Relaxed crystal structures

CaTeO3 (P21/c), relaxed in r2SCAN+rVV10:
{"group": "P2_1/c", "cell": {"a": 8.28, "b": 5.673, "c": 22.478, "beta": 110.84}, "sites": [["Ca", "4e", 0.0047, 0.1494, 0.317], ["Ca", "4e", 0.0211, 0.2282, 0.0579], ["Ca", "4e", 0.2946, 0.1658, 0.222], ["Te", "4e", 0.2624, 0.6544, 0.3364], ["Te", "4e", 0.3207, 0.2428, 0.4885], ["Te", "4e", 0.3313, 0.7288, 0.1236], ["O", "4e", 0.0767, 0.7468, 0.8589], ["O", "4e", 0.1426, 0.5952, 0.626], ["O", "4e", 0.1533, 0.0762, 0.7755], ["O", "4e", 0.2021, 0.0089, 0.0086], ["O", "4e", 0.1677, 0.02, 0.4981], ["O", "4e", 0.2137, 0.6092, 0.7745], ["O", "4e", 0.2426, 0.0525, 0.6443], ["O", "4e", 0.2559, 0.2683, 0.4009], ["O", "4e", 0.4723, 0.655, 0.7034]]}

CaPb2TeO6 (P21/c), relaxed in r2SCAN+rVV10:
{"group": "P2_1/n", "cell": {"a": 5.991, "b": 5.731, "c": 8.244, "beta": 90.98}, "sites": [["Ca", "2a", 0, 0, 0], ["Te", "2d", 0, 0, 0.5], ["Pb", "4e", 0.99, 0.4858, 0.2598], ["O", "4e", 0.0704, 0.0287, 0.274], ["O", "4e", 0.3045, 0.2346, -0.0269], ["O", "4e", 0.2577, -0.2893, -0.0545]]}

CaMoTeO6 (P-421m), relaxed in r2SCAN+rVV10:
{"group": "P-42_1m", "cell": {"a": 5.325, "c": 8.95}, "sites": [["Ca", "2a", 0, 0, 0], ["Te", "2c", 0, 0.5, 0.2649], ["Mo", "2c", 0, 0.5, 0.6856], ["O", "4e", 0.1894, 0.6894, 0.1299], ["O", "4e", 0.2147, 0.7147, 0.7895], ["O", "4e", 0.3206, 0.8206, 0.4324]]}

Ca2Pb(TeO3)3 (P21/c), relaxed in r2SCAN+rVV10:
{"group": "P2_1/c", "cell": {"a": 8.41, "b": 5.711, "c": 22.55, "beta": 104.88}, "sites": [["Ca", "4e", 0.0058, 0.1606, 0.3177], ["Ca", "4e", 0.0176, 0.2316, 0.0575], ["Pb", "4e", 0.3263, 0.1774, 0.2205], ["Te", "4e", 0.2594, 0.6731, 0.3269], ["Te", "4e", 0.3041, 0.2557, 0.476], ["Te", "4e", 0.3117, 0.7271, 0.1122], ["O", "4e", 0.0925, 0.7279, 0.8601], ["O", "4e", 0.1495, 0.5698, 0.6254], ["O", "4e", 0.1556, 0.0577, 0.7705], ["O", "4e", 0.1906, 0.0027, 0.0026], ["O", "4e", 0.1589, 0.0304, 0.4895], ["O", "4e", 0.1961, 0.5895, 0.7658], ["O", "4e", 0.1983, 0.0335, 0.6302], ["O", "4e", 0.2429, 0.2971, 0.3914], ["O", "4e", 0.455, 0.724, 0.6903]]}

CaTe2O5 (Pbcn), relaxed in r2SCAN+rVV10:
{"group": "Pbcn", "cell": {"a": 7.4, "b": 11.379, "c": 6.49}, "sites": [["Ca", "4c", 0, 0.4438, 0.25], ["Te", "8d", 0.1258, 0.1586, 0.0268], ["O", "4c", 0, 0.0722, 0.25], ["O", "8d", 0.1971, 0.2856, 0.186], ["O", "8d", 0.3335, 0.0692, 0.049]]}

CaAl2Te4 (I-4), relaxed in r2SCAN+rVV10:
{"group": "I-4", "cell": {"a": 7.118, "c": 9.161}, "sites": [["Ca", "2a", 0, 0, 0], ["Al", "2b", 0, 0, 0.5], ["Al", "2c", 0, 0.5, 0.25], ["Te", "8g", 0.2756, 0.2886, 0.1537]]}

CaAl2Te4 (C2/c), relaxed in r2SCAN+rVV10:
{"group": "C2/c", "cell": {"a": 11.368, "b": 11.597, "c": 14.393, "beta": 93.89}, "sites": [["Ca", "8f", 0.7514, 0.1022, 0.8653], ["Al", "8f", 0.1409, 0.9296, 0.8495], ["Al", "8f", 0.8975, 0.6914, 0.8645], ["Te", "8f", 0.0689, 0.7809, 0.9703], ["Te", "8f", 0.2687, 0.061, 0.9632], ["Te", "4e", 0, 0.0672, 0.75], ["Te", "4e", 0, 0.5525, 0.75], ["Te", "8f", 0.2605, 0.8218, 0.7259]]}

K2CaSiTe4 (I-42m), relaxed in r2SCAN+rVV10:
{"group": "I-42m", "cell": {"a": 8.451, "c": 7.57}, "sites": [["Si", "2a", 0, 0, 0], ["Ca", "2b", 0, 0, 0.5], ["K", "4c", 0, 0.5, 0], ["Te", "8i", 0.1722, 0.1722, 0.1981]]}

Cs2CaSiTe4 (Fddd), relaxed in r2SCAN+rVV10:
{"group": "Fddd", "origin": 1, "cell": {"a": 7.067, "b": 15.261, "c": 25.65}, "sites": [["Si", "8a", 0, 0, 0], ["Ca", "8b", 0, 0, 0.5], ["Cs", "16g", 0, 0, 0.1841], ["Te", "32h", 0.8006, 0.0986, 0.0583]]}
